Relaxed crystal structures

IrIn5 (Pmma), relaxed in r2SCAN:
{"group": "Pmma", "cell": {"a": 8.874, "b": 4.182, "c": 7.378}, "sites": [["Ir", "2e", 0.25, 0, 0.1987], ["In", "2a", 0, 0, 0], ["In", "2e", 0.25, 0, 0.5704], ["In", "2f", 0.25, 0.5, 0.9102], ["In", "4j", 0.06, 0.5, 0.3139]]}

IrIn5 (I4/mcm), relaxed in r2SCAN:
{"group": "I4/mcm", "cell": {"a": 7.148, "c": 10.635}, "sites": [["Ir", "4a", 0, 0, 0.25], ["In", "4c", 0, 0, 0], ["In", "16l", 0.3472, 0.8472, 0.1442]]}

ZnIn5 (I4/mcm), relaxed in r2SCAN:
{"group": "I4/mcm", "cell": {"a": 7.016, "c": 12.103}, "sites": [["Zn", "4a", 0, 0, 0.25], ["In", "4c", 0, 0, 0], ["In", "16l", 0.3469, 0.8469, 0.1395]]}

IrIn5 (I4/mcm), relaxed in PBEsol:
{"group": "I4/mcm", "cell": {"a": 7.036, "c": 10.71}, "sites": [["Ir", "4a", 0, 0, 0.25], ["In", "4c", 0, 0, 0], ["In", "16l", 0.3476, 0.8476, 0.1433]]}

AcIn5 (P6/mmm), relaxed in r2SCAN:
{"group": "P6/mmm", "cell": {"a": 5.193, "c": 7.15}, "sites": [["Ac", "1a", 0, 0, 0], ["In", "1b", 0, 0, 0.5], ["In", "4h", "1/3", "2/3", 0.2808]]}

AcIn5 (P4/mmm), relaxed in r2SCAN:
{"group": "P4/mmm", "cell": {"a": 4.924, "c": 14.082}, "sites": [["Ac", "2g", 0, 0, 0.1786], ["In", "2f", 0, 0.5, 0], ["In", "2h", 0.5, 0.5, 0.1482], ["In", "4i", 0, 0.5, 0.3563], ["In", "1b", 0, 0, 0.5], ["In", "1d", 0.5, 0.5, 0.5]]}

LaIn5 (P4/mmm), relaxed in r2SCAN:
{"group": "P4/mmm", "cell": {"a": 4.73, "c": 14.418}, "sites": [["La", "2g", 0, 0, 0.1678], ["In", "2f", 0, 0.5, 0], ["In", "2h", 0.5, 0.5, 0.1588], ["In", "4i", 0, 0.5, 0.3395], ["In", "1b", 0, 0, 0.5], ["In", "1d", 0.5, 0.5, 0.5]]}
